Relaxed surfaces of ZnO8Mg7 (P4/mmm)

Miller indices refer to the conventional cell with roughly a = 3.0 Å, c = 16.9 Å. A slab's termination, or an adsorbate's site, needn't be the most stable one. Unless it was free, the lattice is the bulk crystal's, which may come from another functional.

A (001) slab (7 Mg, 8 O and 1 Zn atoms), relaxed in r2SCAN with the first 8 atoms held:
16
Lattice="2.9796 0 0 0 2.9796 0 0 0 29.0625" pbc="T T F"
O 0 0 11.377
Mg 1.49 1.49 11.376
Mg 0 0 13.476
O 1.49 1.49 13.476
O 0 0 15.575
Mg 1.49 1.49 15.576
Mg 0 0 17.673
O 1.49 1.49 17.678
O 0 0 7.155
Mg 1.49 1.49 7.199
Mg 0 0 9.273
O 1.49 1.49 9.28
O 0 0 19.766
Mg 1.49 1.49 19.794
Zn 0 0 21.894
O 1.49 1.49 21.915

A (110) slab (35 Mg, 40 O and 5 Zn atoms), relaxed in r2SCAN:
80
Lattice="4.2138 0 0 0 16.8523 0 0 0 22.7475" pbc="T T F"
Zn 0 0 7.137
O 2.107 0 7.076
O 0 2.115 7.143
O 2.107 4.218 7.145
O 0 6.324 7.15
O 2.107 8.426 7.15
O 0 10.528 7.15
O 2.107 12.635 7.145
O 0 14.737 7.143
Mg 2.107 2.104 7.178
Mg 0 4.225 7.192
Mg 2.107 6.323 7.192
Mg 0 8.426 7.193
Mg 2.107 10.529 7.192
Mg 0 12.627 7.192
Mg 2.107 14.748 7.178
Zn 2.107 0 9.227
O 0 0 9.259
Mg 0 2.097 9.263
O 2.107 2.127 9.266
O 0 4.217 9.271
Mg 2.107 4.22 9.268
Mg 0 6.322 9.269
O 2.107 6.323 9.275
O 0 8.426 9.276
Mg 2.107 8.426 9.269
Mg 0 10.53 9.269
O 2.107 10.53 9.275
O 0 12.635 9.271
Mg 2.107 12.632 9.268
O 2.107 14.725 9.266
Mg 0 14.756 9.263
Zn 0 0 11.374
O 2.107 0 11.374
O 0 2.131 11.374
Mg 2.107 2.095 11.374
Mg 0 4.22 11.374
O 2.107 4.217 11.374
O 0 6.322 11.374
Mg 2.107 6.321 11.374
Mg 0 8.426 11.374
O 2.107 8.426 11.374
O 0 10.53 11.374
Mg 2.107 10.531 11.374
Mg 0 12.632 11.374
O 2.107 12.635 11.374
O 0 14.721 11.374
Mg 2.107 14.757 11.374
O 0 0 13.488
Zn 2.107 0 13.52
Mg 0 2.097 13.484
O 2.107 2.127 13.482
O 0 4.217 13.476
Mg 2.107 4.22 13.48
Mg 0 6.322 13.479
O 2.107 6.323 13.473
O 0 8.426 13.471
Mg 2.107 8.426 13.478
Mg 0 10.53 13.479
O 2.107 10.53 13.473
O 0 12.635 13.476
Mg 2.107 12.632 13.48
O 2.107 14.725 13.482
Mg 0 14.756 13.484
Zn 0 0 15.61
O 0 2.115 15.604
Mg 2.107 2.104 15.57
Mg 0 4.225 15.555
O 2.107 4.218 15.603
O 0 6.324 15.598
Mg 2.107 6.323 15.556
Mg 0 8.426 15.554
O 2.107 8.426 15.598
O 0 10.528 15.598
Mg 2.107 10.529 15.556
Mg 0 12.627 15.555
O 2.107 12.635 15.603
O 0 14.737 15.604
Mg 2.107 14.748 15.57
O 2.107 0 15.672

A (111) slab (35 Mg, 40 O and 5 Zn atoms), relaxed in r2SCAN with the first 32 atoms held:
80
Lattice="4.2138 0 0 2.1069 16.9835 0 0 0 24.5113" pbc="T T F"
Mg 2.107 9.922 10.295
O 4.214 9.921 10.295
O 2.107 12.007 10.555
Mg 4.214 12.002 10.555
Mg 2.107 14.106 10.818
O 4.214 14.081 10.815
O 2.107 16.199 11.079
Zn 4.214 16.199 11.079
O 2.107 1.334 11.344
Mg 4.214 1.309 11.341
Mg 2.107 3.413 11.604
O 4.214 3.408 11.604
O 2.107 5.494 11.864
Mg 4.214 5.493 11.864
Mg 2.107 7.577 12.125
O 4.214 7.577 12.125
O 2.107 9.66 12.385
Mg 4.214 9.661 12.385
Mg 2.107 11.741 12.645
O 4.214 11.746 12.646
O 2.107 13.819 12.905
Mg 4.214 13.844 12.908
Zn 2.107 15.938 13.17
O 4.214 15.938 13.17
Mg 2.107 1.048 13.432
O 4.214 1.073 13.435
O 2.107 3.147 13.694
Mg 4.214 3.151 13.695
Mg 2.107 5.232 13.955
O 4.214 5.233 13.955
O 2.107 7.316 14.215
Mg 4.214 7.316 14.215
O 2.107 2.08 7.094
Mg 4.214 2.129 7.162
Mg 2.107 4.055 7.481
O 4.214 4.081 7.451
O 2.107 6.094 7.694
Mg 4.214 6.091 7.738
O 4.214 8.14 7.941
Mg 2.107 8.132 7.984
O 2.107 10.199 8.191
Mg 4.214 10.193 8.233
O 4.214 12.27 8.449
Mg 2.107 12.253 8.493
O 2.107 14.328 8.713
Mg 4.214 14.339 8.754
Zn 2.107 16.369 9.005
O 4.214 16.392 8.952
Mg 2.107 1.492 9.086
O 4.214 1.532 9.137
O 2.107 3.693 9.534
Mg 4.214 3.706 9.533
Mg 2.107 5.78 9.792
O 4.214 5.785 9.803
Mg 4.214 7.855 10.048
O 2.107 7.856 10.053
Mg 2.107 9.381 14.461
O 4.214 9.382 14.458
O 2.107 11.456 14.713
Mg 4.214 11.458 14.717
O 4.214 13.535 14.99
Mg 2.107 13.569 14.987
O 2.107 0.873 15.523
Mg 4.214 0.871 15.487
O 2.107 15.741 15.451
Zn 4.214 15.79 15.533
Mg 2.107 2.922 15.759
O 4.214 2.91 15.798
Mg 4.214 4.979 16.019
O 2.107 4.973 16.061
Mg 2.107 7.041 16.276
O 4.214 7.037 16.319
Mg 4.214 9.097 16.526
O 2.107 9.091 16.568
Mg 2.107 11.126 16.768
O 4.214 11.135 16.82
Mg 4.214 13.165 17.037
O 2.107 13.135 17.075
Zn 2.107 15.074 17.413
O 4.214 15.135 17.496
